Relaxed surfaces of BaNaAs (P-62m)

Miller indices refer to the conventional cell with roughly a = 8.1 Å, c = 4.8 Å. A slab's termination, or an adsorbate's site, needn't be the most stable one. Unless it was free, the lattice is the bulk crystal's, which may come from another functional.

A (10-11) slab (18 As, 18 Ba and 18 Na atoms), relaxed in r2SCAN with the first 20 atoms held:
54
Lattice="9.422 0 0 2.4318 14.6486 0 0 0 27.6688" pbc="T T F"
Na 9.201 6.719 11.856
Na 5.706 14.043 11.856
Ba 6.544 1.26 12.195
Ba 3.049 8.584 12.195
Na 0.746 1.44 12.81
Na 6.673 8.765 12.81
As 8.359 3.989 13.175
As 4.864 11.313 13.175
As 3.648 1.741 13.834
Ba 2.2 4.775 13.834
As 9.575 9.065 13.834
Ba 8.126 12.099 13.834
As 4.864 6.817 14.494
As 10.79 14.141 14.494
Na 5.706 3.807 14.859
Na 2.211 11.132 14.859
Ba 8.126 6.511 15.474
Ba 4.631 13.836 15.474
Na 5.706 0.555 15.813
Na 2.211 7.879 15.813
Na 2.792 12.609 8.079
Ba 4.219 0.355 8.435
Ba 10.099 7.673 8.45
Na 4.413 7.559 8.846
Na 7.723 0.368 9.015
As 6.023 2.712 9.337
As 2.621 10.054 9.263
As 1.185 0.43 9.785
Ba 9.157 3.591 9.917
As 7.207 7.939 9.946
Ba 5.774 10.878 9.98
As 2.31 5.749 10.466
As 8.288 13.049 10.473
Na 3.261 2.87 10.664
Na 9.207 10.183 10.67
Ba 5.724 5.34 11.37
Ba 2.197 12.639 11.566
Ba 5.521 9.721 16.112
Ba 8.96 2.393 16.294
Na 3.005 2.723 16.935
Na 8.953 10.088 17.085
As 1.333 5.29 17.19
As 7.331 12.585 17.213
As 6.012 2.898 17.698
Ba 4.615 5.848 17.668
Ba 10.62 13.269 17.78
As 2.724 10.132 17.916
As 1.394 0.503 18.319
As 7.259 7.776 18.42
Na 4.631 12.378 18.673
Na 8.025 4.785 18.81
Ba 4.395 0.521 19.209
Ba 10.294 7.685 19.245
Na 5.164 9.249 19.609

A (10-10) slab (6 As, 6 Ba and 6 Na atoms), relaxed in r2SCAN:
18
Lattice="4.7867 0 0 0 8.1155 0 0 0 28.652" pbc="T T F"
Ba 2.393 1.967 7.905
As 0 0.143 8.659
Na 0 5.289 9.098
As 2.393 4.026 10.667
Na 0 2.17 10.811
Ba 2.393 7.395 10.85
Na 0 5.042 12.491
As 0 8.104 13.216
Ba 2.393 2.385 13.675
Ba 2.393 6.443 14.977
As 0 4.046 15.436
Na 0 0.985 16.161
Ba 2.393 3.337 17.802
Na 0 6.228 17.841
As 2.393 8.084 17.985
Na 0 1.232 19.554
As 0 4.201 19.993
Ba 2.393 6.024 20.747

A (10-11) slab (9 As, 9 Ba and 9 Na atoms), relaxed in r2SCAN with the first 11 atoms held:
27
Lattice="8.1155 0 0 4.0578 8.5034 0 0 0 27.3298" pbc="T T F"
Ba 5.739 7.444 11.517
Na 1.957 2.694 11.856
Ba 9.797 6.448 12.195
Na 7.137 1.294 12.81
As 4.058 0.758 13.175
Ba 4.753 4.042 13.834
As 8.116 4.042 13.834
As 4.058 7.325 14.494
Na 7.137 6.79 14.859
Ba 1.681 1.635 15.474
Na 10.072 5.389 15.813
Na 6.031 7.958 8.027
Ba 9.597 3.963 8.382
Na 11.079 7.178 8.95
As 8.221 6.687 9.239
As 8.254 1.289 9.716
Ba 4.815 1.391 10.013
As 3.93 4.602 10.362
Na 6.959 4.212 10.689
Ba 5.78 0.626 16.37
Na 6.92 3.917 17.037
As 3.955 3.522 17.114
As 8.088 6.685 17.698
Ba 4.804 6.763 17.779
As 8.323 1.463 18.318
Na 3.16 0.879 18.789
Ba 9.61 4.163 19.183

A (11-21) slab (12 As, 12 Ba and 12 Na atoms), relaxed in r2SCAN with the first 18 atoms held:
36
Lattice="9.422 0 0 -1.0633 9.3618 0 0 0 26.6882" pbc="T T F"
Na 1.589 1.78 10.995
As 3.648 4.085 11.05
Ba 7.528 8.431 11.581
Na 6.549 4.79 11.851
Na 4.021 7.048 11.851
Ba 5.096 1.335 12.332
Ba 0.752 5.214 12.332
As 8.359 2.327 12.598
As 1.368 8.568 12.598
Na 4.021 4.503 14.09
As 6.079 6.809 14.145
Ba 1.601 1.793 14.676
Na 7.516 0.41 14.947
Na -0.441 7.514 14.947
Ba 7.528 4.059 15.428
Ba 3.183 7.937 15.428
As 4.864 1.93 15.693
As 1.368 5.05 15.693
Na 7.542 8.447 7.844
As 1.044 1.169 8.303
Na 3.873 1.74 8.667
Na 1.292 4.044 8.667
Ba 5.219 5.845 8.659
Ba 7.742 2.383 9.361
As 8.285 5.777 9.411
Ba 1.494 7.961 9.361
As 4.805 8.884 9.411
As 0.172 0.193 17.175
Na 6.472 7.249 17.505
Na 3.019 0.672 17.941
Na 0.327 3.075 17.941
Ba 4.206 4.71 17.957
Ba 6.668 1.208 18.539
Ba 0.448 6.762 18.539
As 7.338 4.5 18.59
As 3.643 7.799 18.59

A (11-20) slab (9 As, 9 Ba and 9 Na atoms), relaxed in r2SCAN with the first 12 atoms held:
27
Lattice="4.7867 0 0 0 14.0565 0 0 0 27.6974" pbc="T T F"
Ba 2.393 4.116 11.682
Ba 2.393 9.94 11.682
Na 0 7.028 11.958
Na 0 1.695 13.08
Na 0 12.362 13.08
As 2.393 0 14.059
As 0 4.685 14.059
As 0 9.371 14.059
Ba 2.393 7.028 14.754
Ba 2.393 2.912 15.74
Ba 2.393 11.145 15.74
Na 0 0 16.016
Na 0 0 8.27
Na 0 5.248 9.099
Na 0 8.808 9.099
As 0 2.287 10.143
As 0 11.77 10.143
As 2.393 7.028 10.196
Ba 2.393 0 10.737
Na 0 5.429 17.099
Na 0 8.627 17.099
As 2.393 7.028 18.051
As 0 2.432 18.387
As 0 11.625 18.387
Ba 2.393 0 18.956
Ba 2.393 4.303 19.69
Ba 2.393 9.753 19.69

A (20-21) slab (24 As, 24 Ba and 24 Na atoms), relaxed in r2SCAN with the first 34 atoms held:
72
Lattice="12.5503 0 0 -5.2478 15.3592 0 0 0 27.1308" pbc="T T F"
Ba -1.885 6.155 11.664
As 7.303 6.783 11.677
Ba -4.509 13.835 11.664
As 4.679 14.463 11.677
Na 2.386 1.849 12.099
As 5.477 1.871 12.149
Ba 4.39 5.053 12.149
Na -0.238 9.529 12.099
As 2.853 9.551 12.149
Ba 1.766 12.733 12.149
Na 7.935 3.745 12.199
Na 5.311 11.425 12.199
Ba 11.302 2.085 12.635
As 1.027 4.639 12.621
Ba 8.678 9.765 12.635
As -1.597 12.319 12.621
Na 7.935 0.643 13.565
Na 5.311 8.323 13.565
As 1.027 0.351 14.51
Ba 1.766 7.403 14.496
As -1.597 8.031 14.51
Ba -0.858 15.083 14.496
Na 6.037 3.097 14.932
Na 3.413 10.776 14.932
As 9.128 3.119 14.982
Na -0.964 4.993 15.032
Ba 8.041 6.301 14.982
As 6.504 10.798 14.982
Na -3.588 12.672 15.032
Ba 5.417 13.98 14.982
Ba 2.403 3.333 15.467
As 4.679 5.887 15.454
Ba -0.221 11.012 15.467
As 2.055 13.566 15.454
Na -4.341 13.753 8.052
Ba 7.179 5.052 8.947
As 3.889 5.5 9.013
Ba 4.381 12.679 8.998
As 1.225 13.139 9.017
Na 3.949 2.542 9.242
Na 8.812 8.625 9.221
Na 1.41 10.105 9.235
Ba 0.732 4.052 9.269
Na 11.276 0.944 9.371
Ba -1.671 11.519 9.38
As 1.569 0.775 9.504
As -0.946 8.415 9.597
As 7.279 11.166 9.613
Ba 7.642 0.768 9.911
As 9.773 3.333 9.857
Ba 5.084 8.414 9.878
Na 1.642 7.137 10.615
Na -1.012 14.806 10.56
Na 11.581 1.968 16.506
Na 8.95 9.627 16.583
Ba 8.094 0.918 17.216
As 4.836 1.637 17.27
Ba 5.432 8.533 17.255
As 0.263 4.559 17.537
As 2.025 9.38 17.521
As -2.263 12.31 17.629
Ba -1.099 7.434 17.764
Na -0.116 14.183 17.753
Ba 1.656 0.084 17.86
Na 9.862 4.433 17.853
Na 2.327 6.445 17.921
Na 7.379 12.277 17.935
As 8.13 6.91 18.126
Ba 3.438 12.343 18.117
As 5.634 14.674 18.105
Ba 5.78 4.587 18.199
Na -0.249 10.839 19.061

A (11-22) slab (15 As, 15 Ba and 15 Na atoms), relaxed in r2SCAN with the first 18 atoms held:
45
Lattice="9.422 0 0 0 14.0565 0 0 0 26.6081" pbc="T T F"
As 4.864 4.685 11.67
As 0.153 7.028 11.67
As 4.864 9.371 11.67
Ba 8.976 0 12.023
Ba 8.126 4.116 12.524
Ba 8.126 9.94 12.524
Na 3.178 0 12.664
Na 2.211 5.333 13.234
Na 2.211 8.723 13.234
As 6.079 0 13.731
As 1.368 2.343 13.731
As 1.368 11.714 13.731
Ba 5.48 7.028 14.084
Ba 4.631 2.912 14.585
Ba 4.631 11.145 14.585
Na 9.105 7.028 14.725
Na 8.138 1.695 15.295
Na 8.138 12.362 15.295
Ba 6.491 0 8.189
Na 0.784 0 8.528
Na 6.3 3.997 9.193
Na 6.3 10.06 9.193
As 8.338 2.166 9.6
As 8.338 11.89 9.6
As 3.546 0 9.694
Ba 3.057 7.028 10.249
Ba 2.089 2.829 10.554
Ba 2.089 11.227 10.554
Na 6.798 7.028 10.78
Na 5.638 1.657 11.263
Na 5.638 12.4 11.263
As 2.692 7.028 15.69
As 7.313 4.606 15.763
As 7.313 9.45 15.763
Ba 1.153 4.158 16.582
Ba 1.153 9.898 16.582
Ba 1.875 0 16.794
Na 5.374 0 16.782
Na 4.661 5.287 17.209
Na 4.661 8.77 17.209
As 3.777 2.53 17.648
As 3.777 11.527 17.648
As 8.201 0 17.743
Ba 6.766 2.695 18.536
Ba 6.766 11.362 18.536
